Relaxed surfaces of Y5Ta2O12 (C2/m)

Miller indices refer to the conventional cell with roughly a = 12.5 Å, b = 5.9 Å, c = 7.4 Å, beta = 107.5°. A slab's termination, or an adsorbate's site, needn't be the most stable one. Unless it was free, the lattice is the bulk crystal's, which may come from another functional.

A (31-1) slab (48 O, 8 Ta and 20 Y atoms), relaxed in r2SCAN with the first 38 atoms held:
76
Lattice="8.5943 0 0 2.7417 9.0063 0 0 0 29.4147" pbc="T T F"
O 0.734 0.708 11.874
O 2.248 5.138 11.893
O 8.058 5.818 12.06
Y 1.642 2.785 12.239
Ta 8.485 7.779 12.214
Y 5.114 8.194 12.297
O 6.145 0.807 12.412
O 3.418 1.342 12.483
O 4.868 5.913 12.607
Y 6.601 4.412 13.062
O 8.333 2.911 13.517
O 9.783 7.482 13.641
O 7.056 8.017 13.712
Y 8.087 0.63 13.827
Ta 4.716 1.045 13.91
Y 2.965 6.039 13.885
O 5.143 3.006 14.064
O 2.359 3.686 14.231
O 3.872 8.116 14.25
O 6.107 0.544 15.183
O 7.335 5.121 15.165
O 3.322 1.224 15.351
Ta 3.749 3.185 15.505
Y 8.242 7.197 15.53
Y 8.973 3.6 15.588
O 4.152 5.219 15.703
O 10.019 5.754 15.774
O 8.727 1.319 15.898
Y 4.607 8.824 16.353
O 6.34 7.323 16.807
O 5.048 2.887 16.931
O 2.32 3.422 17.003
Y 6.093 5.042 17.118
Y 6.824 1.445 17.176
Ta 2.722 5.457 17.2
O 3.15 7.418 17.355
O 7.731 3.521 17.541
O 8.96 8.098 17.522
O 8.868 3.549 7.725
O 5.474 5.284 8.741
O 1.591 1.301 8.797
Ta 1.617 3.199 8.926
Y 7.069 3.802 9.078
Y 6.218 7.214 9.088
O 2.212 5.151 9.163
O 8.001 5.927 9.315
O 6.786 1.555 9.369
Y 8.566 0.248 9.908
O 3.254 2.958 10.178
O 4.411 7.497 10.227
O 9.034 3.502 10.407
Y 4.123 5.117 10.537
Ta 9.449 5.765 10.564
Y 5.015 1.67 10.672
O 9.92 7.665 10.665
O 7.094 8.333 10.845
O 5.871 3.685 11.037
O 2.595 0.545 18.377
O 4.114 4.903 18.57
Y 3.45 2.56 18.743
O 9.882 5.571 18.75
Ta 10.353 7.471 18.851
Y 7.085 8.119 18.877
O 8.026 0.728 19.008
O 5.212 1.272 19.236
O 6.796 5.739 19.188
Y 8.494 3.981 19.507
O 1.679 2.675 20.046
O 3.206 7.309 20.1
Y 1.396 0.428 20.337
Y 4.989 6.022 20.327
O 8.995 8.085 20.252
Ta 6.848 1.031 20.489
O 6.875 2.928 20.618
O 5.733 7.952 20.674
O 8.192 0.681 21.69

A (31-3) slab (60 O, 10 Ta and 25 Y atoms), relaxed in r2SCAN with the first 32 atoms held:
95
Lattice="10.7409 0 0 -4.8888 10.8858 0 0 0 26.5491" pbc="T T F"
O 4.35 9.98 11.285
Ta 5.431 1.613 11.624
Y 8.565 3.921 11.97
O 1.554 4.168 12.007
O 2.009 1.338 12.171
O 6.387 3.213 12.2
O 4.921 6.938 12.207
Y 7.124 7.718 12.185
O -1.414 8.499 12.164
O 6.842 0.383 12.364
Y -0.169 0.63 12.401
Ta 2.965 2.938 12.746
O -0.842 5.457 13.086
O 4.144 4.419 13.221
O -0.533 2.705 13.328
Y 0.365 7.532 13.287
O 2.532 8.222 13.294
O -3.811 9.788 13.255
Y -1.643 10.478 13.262
O 4.453 1.667 13.463
Ta 0.645 4.186 13.803
Y 3.779 6.494 14.148
O 7.509 6.741 14.185
O 9.43 0.186 14.342
O 7.964 3.911 14.349
O 1.601 5.786 14.378
O 0.135 9.51 14.385
Y 2.338 10.291 14.364
O 2.056 2.956 14.542
Y 5.786 3.203 14.579
Ta -1.821 5.511 14.925
O 5.113 8.03 15.264
O 6.282 9.874 7.8
O 6.852 7.104 7.857
Y 6.381 2.913 7.98
O 8.326 3.58 7.985
Y 4.754 6.423 8.198
O 8.773 0.522 8.64
Ta -3.08 8.757 8.57
O -1.824 10.2 8.822
O 5.907 4.726 8.966
Y 8.137 5.568 9.04
O -1.546 7.559 9
O 4.248 8.367 9.033
Y -0.758 2.509 9.11
O 1.366 3.057 9.14
Ta 5.068 10.073 9.341
O 6.157 1.665 9.671
Y 2.492 1.288 9.893
O 3.446 5.9 9.929
O 1.828 9.656 10.04
O 0.39 0.625 10.07
O -0.915 4.502 10.123
Y 1.294 5.081 10.112
O 6.775 8.795 10.192
Y -0.293 8.951 10.254
Ta 7.592 0.399 10.493
O 3.914 2.892 10.909
O 8.864 1.916 10.995
O 1 7.186 11.045
O 7.356 5.692 11.13
Y 3.144 7.962 11.076
O 4.212 0.137 11.17
Y 5.165 4.953 11.192
O 6.971 1.45 15.349
Y 9.132 2.169 15.414
O -0.622 7.011 15.36
O 5.43 5.287 15.496
Y -4.435 10.113 15.491
O -2.272 10.851 15.473
O -0.361 4.279 15.677
Ta 6.621 6.818 16.027
O 4.526 2.695 16.331
Y -1.019 9.093 16.279
Y 2.372 2.07 16.438
O 3.106 6.62 16.424
O -3.161 8.424 16.443
O 2.568 9.33 16.453
O 7.99 5.631 16.63
O 0.236 1.229 16.697
Y 1.071 5.859 16.684
Ta 4.14 8.051 17.249
O 2.209 4.105 17.416
O 5.074 9.714 17.44
O 8.441 2.177 17.51
Y 4.385 4.59 17.51
O 0.177 10.562 17.564
Y 6.242 1.755 17.655
O 5.51 6.81 17.725
O 0.455 7.883 17.772
Ta 1.623 9.401 18.064
Y 9.538 0.726 18.37
O 5.535 3.384 18.723
O 3.06 8.17 18.78
O 7.415 0.017 18.894
